Relaxed structures: Fm-3m Cu(100) on I4/m Ta4N5(001)

8 cells of Cu(100) on 1 of Ta4N5(001), with [010] along [100]; the film is strained by −4.1% and −4.1% in the plane and +4.8% along its normal. The learned potential PET-MAD placed the film on the substrate, for up to three pairs of terminations. DFT then relaxed up to 6 Å on each side of the interface, with the rest of the substrate held and the rest of the film rigid, and the same atoms of each slab alone.

The interface (Cu56N30Ta24), relaxed in r2SCAN+rVV10:
110
Lattice="6.8486 0 0 0 6.8486 0 0 0 38.4" pbc="T T F"
N 3.422 3.42 7.062
N 4.691 0.669 7.162
N 0.678 2.151 7.164
N 6.179 4.687 7.161
N 2.156 6.17 7.166
Ta 2.643 1.387 7.398
Ta 5.462 2.636 7.399
Ta 1.387 4.203 7.401
Ta 4.207 5.455 7.4
Ta 4.912 0.678 9.366
N 2.786 1.375 9.377
Ta 0.676 1.928 9.364
N 5.468 2.788 9.376
N 1.373 4.057 9.379
Ta 6.168 4.912 9.361
N 4.059 5.471 9.376
Ta 1.932 6.165 9.364
N 6.847 6.844 9.431
N 4.722 0.633 11.515
Ta 2.693 1.48 11.505
N 0.635 2.13 11.514
Ta 5.362 2.692 11.504
N 3.424 3.42 11.53
Ta 1.485 4.155 11.507
N 6.209 4.72 11.514
Ta 4.15 5.36 11.504
N 2.124 6.216 11.515
N 2.79 1.305 13.615
N 5.532 2.799 13.602
N 1.324 4.05 13.594
N 4.055 5.541 13.611
N 6.847 0.001 13.665
Ta 4.903 0.732 13.694
Ta 0.731 1.95 13.704
Ta 6.123 4.9 13.707
Ta 1.938 6.114 13.699
Ta 5.354 2.716 15.747
N 3.42 3.424 15.742
Ta 1.487 4.13 15.733
N 4.758 0.627 15.803
Ta 2.718 1.483 15.779
N 0.637 2.104 15.83
N 6.221 4.742 15.833
Ta 4.14 5.359 15.777
N 2.101 6.204 15.82
N 0.006 0.034 17.897
Ta 4.891 0.745 17.866
N 2.761 1.275 17.865
Ta 0.748 2.084 17.932
N 5.475 2.782 17.866
N 1.393 4.061 17.881
Ta 6.125 4.829 17.936
N 4.095 5.555 17.881
Ta 1.944 6.058 17.93
Cu 2.97 1.205 19.871
Cu 5.24 2.586 19.893
Cu 4.282 5.782 19.945
Cu 6.572 0.236 19.955
Cu 2.898 3.791 20.075
Cu 0.967 2.414 20.502
Cu 6.533 4.51 20.49
Cu 1.706 5.908 20.51
Cu 4.782 0.829 21.606
Cu 4.613 4.21 21.982
Cu 3.03 2.413 22.091
Cu 1.268 0.782 22.2
Cu 6.323 2.557 22.249
Cu 1.392 4.226 22.226
Cu 3.163 6.043 22.263
Cu 6.385 6.002 22.253
Cu 3.034 0.837 24.049
Cu 1.316 2.534 24.043
Cu 4.692 2.537 24.029
Cu 3.046 4.25 24.048
Cu 6.423 4.249 24.04
Cu 6.414 0.853 24.058
Cu 1.313 5.964 24.062
Cu 4.75 5.975 24.077
Cu 1.308 0.834 25.941
Cu 4.733 0.834 25.941
Cu 3.02 2.546 25.941
Cu 6.445 2.546 25.941
Cu 1.308 4.258 25.941
Cu 4.733 4.258 25.941
Cu 3.02 5.971 25.941
Cu 6.445 5.971 25.941
Cu 3.02 0.835 27.788
Cu 6.445 0.835 27.788
Cu 1.308 2.547 27.788
Cu 4.732 2.547 27.788
Cu 3.02 4.259 27.788
Cu 6.445 4.259 27.788
Cu 1.308 5.971 27.788
Cu 4.732 5.971 27.788
Cu 1.306 0.833 29.645
Cu 4.73 0.833 29.645
Cu 3.018 2.545 29.645
Cu 6.442 2.545 29.645
Cu 1.306 4.257 29.645
Cu 4.73 4.257 29.645
Cu 3.018 5.969 29.645
Cu 6.442 5.969 29.645
Cu 3.018 0.832 31.46
Cu 6.443 0.832 31.46
Cu 1.306 2.544 31.46
Cu 4.731 2.544 31.46
Cu 3.018 4.256 31.46
Cu 6.443 4.256 31.46
Cu 1.306 5.968 31.46
Cu 4.731 5.968 31.46

The strained slab of Fm-3m Cu(100) alone (Cu56), relaxed in r2SCAN+rVV10:
56
Lattice="6.8486 0 0 0 6.8486 0 0 0 25.6" pbc="T T F"
Cu 2.984 0.836 7.172
Cu 6.408 0.836 7.172
Cu 1.272 2.548 7.172
Cu 4.696 2.548 7.172
Cu 2.984 4.261 7.172
Cu 6.408 4.261 7.172
Cu 1.272 5.973 7.172
Cu 4.696 5.973 7.172
Cu 1.272 0.836 9.012
Cu 4.696 0.836 9.012
Cu 2.984 2.548 9.012
Cu 6.408 2.548 9.012
Cu 1.272 4.261 9.012
Cu 4.696 4.261 9.012
Cu 2.984 5.973 9.012
Cu 6.408 5.973 9.012
Cu 2.984 0.837 10.905
Cu 6.409 0.837 10.905
Cu 1.272 2.549 10.905
Cu 4.697 2.549 10.905
Cu 2.984 4.261 10.905
Cu 6.409 4.261 10.905
Cu 1.272 5.973 10.905
Cu 4.697 5.973 10.905
Cu 1.273 0.837 12.799
Cu 4.697 0.837 12.799
Cu 2.985 2.549 12.799
Cu 6.409 2.549 12.799
Cu 1.273 4.261 12.799
Cu 4.697 4.261 12.799
Cu 2.985 5.973 12.799
Cu 6.409 5.973 12.799
Cu 2.985 0.837 14.646
Cu 6.409 0.837 14.646
Cu 1.273 2.549 14.646
Cu 4.697 2.549 14.646
Cu 2.985 4.261 14.646
Cu 6.409 4.261 14.646
Cu 1.273 5.974 14.646
Cu 4.697 5.974 14.646
Cu 1.271 0.835 16.503
Cu 4.695 0.835 16.503
Cu 2.983 2.547 16.503
Cu 6.407 2.547 16.503
Cu 1.271 4.259 16.503
Cu 4.695 4.259 16.503
Cu 2.983 5.972 16.503
Cu 6.407 5.972 16.503
Cu 2.983 0.834 18.318
Cu 6.407 0.834 18.318
Cu 1.271 2.546 18.318
Cu 4.695 2.546 18.318
Cu 2.983 4.259 18.318
Cu 6.407 4.259 18.318
Cu 1.271 5.971 18.318
Cu 4.695 5.971 18.318
